Relaxed structures from a DFT study of N on O's site in amorphous In-Ga oxide (In:Ga = 1:2)

They can include metastable forms and reference structures, such as a clean host or a free molecule. Learned potentials proposed many of the starting structures, and made any amorphous part.

A periodic cell (Ga48In24NO107, charge -1), relaxed in r2SCAN:
180
Lattice="13.0655 0 0 0 13.0655 0 0 0 13.0655" pbc="T T T"
O 11.88 0.269 0.026
O 4.281 7.666 0.093
O 7.361 8.947 0.245
Ga 1.829 10.023 0.406
O 7.468 4.114 0.495
O 12.246 8.116 0.503
Ga 7.561 2.279 0.625
O 3.842 2.586 0.713
O 1.202 0.734 0.934
O 9.356 1.998 0.933
O 11.684 5.269 0.962
O 2.936 5.637 1.069
Ga 0.584 5.142 1.159
O 6.605 6.577 1.32
O 11.306 10.998 1.33
In 3.304 0.418 1.374
O 1.866 8.486 1.44
Ga 12.789 12.308 1.439
O 7.857 12.15 1.451
O 11.779 2.525 1.79
Ga 3.22 3.945 1.77
Ga 3.309 7.349 1.782
O 1.309 11.252 1.783
O 1.393 3.668 1.868
Ga 7.557 5.19 2.006
Ga 9.52 11.308 2.046
Ga 7.28 8.5 2.063
O 5.63 9.45 2.064
O 6.623 1.776 2.198
Ga 12.902 8.011 2.255
Ga 10.409 1.513 2.436
O 4.952 12.414 2.395
O 8.93 9.645 2.475
O 0.611 6.365 2.566
In 0.569 2.01 2.74
Ga 10.945 5.636 2.691
Ga 6.72 13.01 2.679
O 9.225 5.114 2.77
O 11.124 7.475 2.91
O 10.036 12.818 2.947
O 12.68 0.102 3.059
Ga 4.846 10.669 3.143
O 2.589 1.082 3.231
O 4.189 6.957 3.265
O 4.158 3.658 3.365
Ga 1.56 10.485 3.446
Ga 5.887 2.921 3.501
O 7.97 7.517 3.456
O 0.168 9.25 3.542
O 6.867 4.442 3.578
Ga 9.662 8.359 3.781
O 3.262 10.166 3.941
O 11.868 4.7 3.967
O 10.104 2.085 4.195
O 7.586 12.735 4.243
In 0.571 5.777 4.593
O 12.804 2.08 4.736
In 8.307 5.641 4.729
O 1.68 4.063 4.769
O 5.603 10.91 4.777
Ga 0.03 0.129 4.896
O 5.534 1.713 4.858
O 10.284 9.751 4.9
O 0.861 11.436 4.877
In 9.583 0.225 4.982
Ga 3.922 7.031 5.023
In 3.45 0.828 5.052
Ga 11.218 3.351 5.073
Ga 3.456 4.058 5.084
In 12.215 10.272 5.11
O 2.096 7.139 5.288
O 9.721 7.083 5.291
Ga 7.119 11.51 5.61
O 9.607 4.287 5.793
O 11.607 12.462 5.835
O 4.431 5.381 5.903
O 1.445 0.632 6.04
O 4.842 8.285 5.984
O 7.505 9.636 6.057
In 4.131 10.251 6.143
O 7.008 6.396 6.209
O 12.578 6.421 6.25
O 3.301 2.612 6.276
O 8.944 11.858 6.327
Ga 6.524 1.645 6.436
O 3.83 12.377 6.394
O 8.431 1.556 6.545
In 0.989 2.728 6.473
Ga 6.58 8.141 6.578
Ga 10.779 6.762 6.703
O 12.059 3.485 6.81
O 6.898 3.622 6.766
O 12.848 9.256 6.772
In 9.37 9.836 6.849
O 6.557 12.728 6.948
In 1.415 7.97 7.044
Ga 8.737 3.352 7.072
Ga 5.923 5.165 7.121
O 2.453 9.879 7.402
O 1.452 4.669 7.513
In 2.012 12.168 7.527
O 10.354 8.229 7.79
Ga 11.624 12.332 7.754
Ga 12.803 5.303 7.902
O 5.501 1.589 7.968
Ga 3.852 2.344 8.102
O 10.954 5.618 8.137
O 4.978 10.74 8.111
Ga 4.959 12.705 8.104
In 8.486 13.028 8.09
O 10.784 10.72 8.211
O 10.579 0.647 8.284
O 3.08 7.242 8.299
Ga 11.882 9.155 8.304
O 6.798 8.32 8.401
O 0.197 11.94 8.401
O 0.489 1.94 8.512
O 4.175 4.155 8.53
Ga 2.748 5.431 8.586
O 0.247 7.076 8.633
N 3.099 0.678 8.698
In 11.582 2.516 8.692
O 9.584 3.276 8.724
O 6.356 5.689 8.856
O 8.213 11.15 8.975
In 3.209 9.119 9.418
In 6.469 10.14 9.516
Ga 7.491 7.121 9.626
O 7.823 1.142 9.678
Ga 1.677 1.259 9.742
O 12.444 4.311 9.692
O 12.656 9.326 9.937
O 5.518 12.601 9.946
Ga 10.778 5.537 9.987
O 9.037 6.224 10.047
O 2.433 11.003 10.046
In 5.609 4.363 10.246
Ga 8.871 2.535 10.265
O 2.093 5.238 10.275
In 9.682 10.588 10.343
Ga 0.295 7.643 10.388
O 8.142 8.927 10.525
In 0.347 11.274 10.461
Ga 6.257 1.082 10.632
O 4.988 2.412 10.743
O 4.845 9.503 10.705
O 11.354 11.838 10.655
O 7.53 3.61 10.888
O 0.814 0.214 10.978
O 2.112 2.616 11.034
Ga 0.764 4.106 11.034
O 11.837 6.768 11.041
O 1.967 8.044 11.048
O 10.306 1.783 11.193
In 4.033 11.715 11.241
O 6.866 6.672 11.449
O 10.318 4.492 11.585
Ga 10.599 0.029 11.75
O 4.611 5.2 11.891
In 8.405 5.254 11.9
O 9.06 12.074 11.898
Ga 3.647 2.188 11.985
In 2.76 6.305 11.983
O 10.265 9.42 12.017
O 12.862 2.885 12.129
Ga 8.686 8.392 12.213
O 6.06 11.337 12.18
O 3.68 0.375 12.374
O 6.949 1.043 12.43
Ga 0.373 1.192 12.444
O 0.845 5.434 12.447
O 0.312 10.482 12.484
Ga 7.46 12.303 12.727
Ga 5.659 6.423 12.827
Ga 11.284 6.671 12.801
In 10.976 3.086 12.972
O 9.445 6.859 12.952
In 5.324 9.553 12.952
Ga 11.715 9.821 13.016
O 3.466 10.644 13.04

A periodic cell (Ga48In24NO107, charge -1), relaxed in HSE06:
180
Lattice="13.0655 0 0 0 13.0655 0 0 0 13.0655" pbc="T T T"
O 11.894 0.249 0.014
O 4.294 7.682 0.094
O 7.354 8.933 0.243
Ga 1.817 10.012 0.389
O 7.498 4.104 0.489
O 12.23 8.118 0.51
Ga 7.573 2.273 0.638
O 3.822 2.592 0.71
O 1.217 0.744 0.931
O 9.361 1.995 0.955
O 11.676 5.281 0.968
O 2.982 5.638 1.062
Ga 0.55 5.123 1.176
O 6.601 6.564 1.314
O 11.29 11.001 1.315
In 3.319 0.451 1.384
O 1.863 8.479 1.427
Ga 12.773 12.298 1.437
O 7.859 12.162 1.457
O 11.783 2.516 1.77
Ga 3.219 3.952 1.776
Ga 3.316 7.351 1.771
O 1.275 11.233 1.762
O 1.396 3.681 1.899
Ga 7.558 5.186 1.994
Ga 9.516 11.315 2.047
Ga 7.285 8.519 2.067
O 5.649 9.481 2.072
O 6.621 1.78 2.203
Ga 12.915 8.007 2.248
Ga 10.425 1.507 2.443
O 4.955 12.424 2.408
O 8.931 9.656 2.48
O 0.612 6.36 2.57
In 0.572 1.999 2.716
Ga 10.942 5.647 2.694
Ga 6.721 13.015 2.684
O 9.22 5.143 2.768
O 11.131 7.48 2.908
O 12.672 0.111 3.041
O 10.033 12.817 2.956
O 2.598 1.08 3.236
Ga 4.849 10.68 3.16
O 4.164 6.999 3.279
O 4.161 3.67 3.371
Ga 1.56 10.491 3.427
Ga 5.888 2.927 3.506
O 7.976 7.532 3.451
O 0.187 9.238 3.539
O 6.881 4.436 3.569
Ga 9.67 8.359 3.77
O 3.257 10.201 3.939
O 11.867 4.708 3.963
O 10.126 2.068 4.202
O 7.582 12.732 4.248
In 0.572 5.788 4.598
O 12.828 2.085 4.708
In 8.315 5.651 4.715
O 1.686 4.096 4.8
O 5.603 10.901 4.798
O 0.838 11.444 4.84
Ga 0.019 0.136 4.883
O 5.53 1.727 4.865
O 10.314 9.746 4.888
In 9.575 0.222 4.982
Ga 3.92 7.043 5.036
In 3.441 0.834 5.058
Ga 11.22 3.356 5.058
Ga 3.459 4.065 5.091
In 12.242 10.249 5.105
O 2.098 7.134 5.326
O 9.729 7.079 5.283
Ga 7.113 11.52 5.625
O 9.596 4.282 5.777
O 11.607 12.472 5.833
O 4.443 5.384 5.905
O 1.436 0.632 6.031
O 4.844 8.295 5.996
O 7.517 9.647 6.081
O 7.017 6.407 6.191
O 12.572 6.404 6.246
In 4.141 10.263 6.171
O 3.289 2.613 6.269
O 8.942 11.864 6.331
Ga 6.522 1.647 6.44
O 3.819 12.386 6.392
O 8.428 1.556 6.545
In 0.982 2.732 6.458
Ga 6.586 8.149 6.573
Ga 10.785 6.758 6.696
O 12.052 3.464 6.785
O 6.902 3.622 6.777
O 12.875 9.254 6.771
In 9.399 9.841 6.808
O 6.564 12.747 6.953
Ga 8.739 3.348 7.062
Ga 5.948 5.178 7.105
In 1.446 7.987 7.069
O 2.48 9.883 7.436
O 1.441 4.652 7.535
In 2.01 12.198 7.526
Ga 11.627 12.333 7.746
O 10.373 8.242 7.754
Ga 12.81 5.317 7.905
O 5.481 1.592 7.957
Ga 3.836 2.344 8.093
O 10.964 5.621 8.138
O 5.018 10.773 8.096
Ga 4.962 12.719 8.116
In 8.49 13.031 8.094
O 10.78 10.723 8.19
O 10.584 0.643 8.291
O 3.073 7.238 8.34
Ga 11.886 9.175 8.288
O 6.803 8.301 8.397
O 0.201 11.932 8.393
O 0.479 1.936 8.496
O 4.142 4.139 8.559
Ga 2.729 5.423 8.609
O 0.268 7.068 8.627
N 3.083 0.682 8.694
In 11.582 2.521 8.653
O 9.588 3.259 8.713
O 6.346 5.679 8.849
O 8.2 11.185 9.02
In 3.191 9.102 9.472
In 6.475 10.117 9.485
Ga 7.493 7.104 9.622
O 7.809 1.151 9.667
Ga 1.656 1.258 9.736
O 12.432 4.297 9.69
O 12.67 9.318 9.913
Ga 10.783 5.522 9.989
O 9.041 6.209 10.034
O 5.487 12.628 9.966
O 2.429 10.98 10.091
In 5.599 4.355 10.233
Ga 8.866 2.532 10.256
O 2.072 5.222 10.293
Ga 0.291 7.635 10.379
In 9.661 10.591 10.36
O 8.144 8.926 10.514
In 0.342 11.267 10.455
Ga 6.257 1.088 10.644
O 4.859 9.52 10.69
O 11.343 11.82 10.652
O 4.995 2.42 10.774
O 7.528 3.622 10.862
O 0.803 0.205 10.967
O 2.097 2.594 11.043
Ga 0.746 4.093 11.043
O 11.85 6.747 11.047
O 1.96 8.009 11.058
O 10.266 1.763 11.22
In 4.036 11.711 11.254
O 6.894 6.685 11.453
O 10.312 4.475 11.587
Ga 10.6 0.014 11.749
O 4.624 5.244 11.854
In 8.407 5.244 11.886
O 9.063 12.063 11.921
Ga 3.636 2.171 11.985
In 2.753 6.279 11.992
O 10.254 9.41 12.012
O 12.844 2.861 12.12
Ga 8.67 8.379 12.2
O 6.046 11.35 12.213
O 3.68 0.368 12.395
O 6.968 1.046 12.432
Ga 0.382 1.178 12.441
O 0.859 5.396 12.475
O 0.3 10.452 12.464
Ga 7.459 12.305 12.734
Ga 5.667 6.447 12.814
Ga 11.28 6.676 12.802
O 9.445 6.851 12.925
In 10.963 3.056 12.957
In 5.324 9.566 12.967
Ga 11.702 9.817 13.011
O 3.457 10.619 13.026
